Relaxed structures: Fm-3m Au(110) on F-43m TiCoSb(110)

2 cells of Au(110) on 1 of TiCoSb(110), with [001] along [1-10]; the film is strained by +0.4% and +0.4% in the plane and −0.5% along its normal. The learned potential PET-MAD placed the film on the substrate, for up to three pairs of terminations. DFT then relaxed up to 6 Å on each side of the interface, with the rest of the substrate held and the rest of the film rigid, and the same atoms of each slab alone.

The interface (16 Au, 11 Co, 11 Sb and 11 Ti atoms), relaxed in r2SCAN+rVV10:
49
Lattice="4.1292 0 0 0 5.8395 0 0 0 46.08" pbc="T T F"
Sb 4.126 2.806 6.658
Co 2.061 4.296 7.005
Ti 4.128 5.751 6.971
Ti 2.066 2.919 8.816
Co 4.126 1.406 8.886
Sb 2.063 5.836 8.933
Sb 4.128 2.91 10.923
Co 2.063 4.369 10.975
Ti 0.001 5.83 10.963
Sb 2.065 0 12.999
Co 0 1.46 12.999
Ti 2.065 2.92 12.999
Ti 0 0 15.064
Sb 0 2.92 15.064
Co 2.065 4.38 15.064
Sb 2.065 0 17.128
Co 0 1.46 17.128
Ti 2.065 2.92 17.128
Ti 0 0 19.193
Sb 0 2.92 19.193
Co 2.065 4.38 19.193
Sb 2.065 0 21.257
Co 0 1.46 21.257
Ti 2.065 2.92 21.257
Sb 0 2.918 23.323
Co 2.064 4.384 23.313
Ti 0 5.838 23.321
Sb 2.064 0.025 25.371
Co 4.128 1.449 25.405
Ti 2.064 2.937 25.374
Co 2.064 4.377 27.319
Sb 4.128 2.922 27.442
Ti 4.128 5.788 27.489
Au 2.063 2.823 29.428
Au 2.063 5.834 29.401
Au 4.127 1.395 30.81
Au 4.127 4.339 30.783
Au 2.062 2.868 32.303
Au 2.062 5.79 32.289
Au 4.125 1.413 33.726
Au 4.126 4.34 33.71
Au 2.06 2.883 35.187
Au 2.06 5.803 35.187
Au 4.122 1.423 36.588
Au 4.122 4.343 36.588
Au 2.059 2.878 38.172
Au 2.059 5.798 38.172
Au 4.126 1.417 39.414
Au 4.126 4.337 39.414

The slab of F-43m TiCoSb(110) alone (11 Co, 11 Sb and 11 Ti atoms), relaxed in r2SCAN+rVV10:
33
Lattice="4.1292 0 0 0 5.8395 0 0 0 34.56" pbc="T T F"
Sb 4.126 2.806 6.81
Ti 4.128 5.751 7.123
Co 2.061 4.296 7.157
Co 4.126 1.406 9.037
Ti 2.066 2.919 8.968
Sb 2.063 5.836 9.084
Sb 4.128 2.91 11.075
Co 2.063 4.369 11.126
Ti 0.001 5.83 11.115
Sb 2.065 0 13.151
Co 0 1.46 13.151
Ti 2.065 2.92 13.151
Ti 0 0 15.215
Sb 0 2.92 15.215
Co 2.065 4.38 15.215
Sb 2.065 0 17.28
Co 0 1.46 17.28
Ti 2.065 2.92 17.28
Ti 0 0 19.344
Sb 0 2.92 19.344
Co 2.065 4.38 19.344
Sb 2.065 0 21.409
Co 0 1.46 21.409
Ti 2.065 2.92 21.409
Sb 0 2.907 23.494
Co 2.065 4.379 23.455
Ti 0 5.823 23.457
Sb 2.065 0.026 25.479
Co 0 1.405 25.557
Ti 2.065 2.954 25.607
Co 2.065 4.312 27.41
Ti 0 5.715 27.437
Sb 0 2.756 27.801

The strained slab of Fm-3m Au(110) alone (16 Au atoms), relaxed in r2SCAN+rVV10:
16
Lattice="4.1292 0 0 0 5.8395 0 0 0 23.04" pbc="T T F"
Au 2.064 2.89 6.552
Au 2.065 5.811 6.552
Au 4.128 1.431 7.793
Au 4.128 4.35 7.79
Au 2.058 2.892 9.376
Au 2.058 5.811 9.375
Au 4.122 1.432 10.773
Au 4.122 4.353 10.773
Au 2.057 2.893 12.261
Au 2.057 5.812 12.261
Au 4.119 1.433 13.662
Au 4.119 4.353 13.662
Au 2.056 2.888 15.246
Au 2.056 5.808 15.246
Au 4.123 1.427 16.488
Au 4.123 4.347 16.488
